Relaxed crystal structures

La4CdGa3 (Cm), relaxed in r2SCAN:
{"group": "Cm", "cell": {"a": 9.318, "b": 8.774, "c": 6.146, "beta": 112.2}, "sites": [["La", "2a", 0.319, 0, 0.277], ["La", "2a", 0.8128, 0, 0.2645], ["La", "4b", 0.1774, 0.2498, 0.7167], ["Cd", "2a", 0.9627, 0, 0.8554], ["Ga", "2a", 0.4625, 0, 0.8608], ["Ga", "4b", 0.0325, 0.259, 0.1389]]}
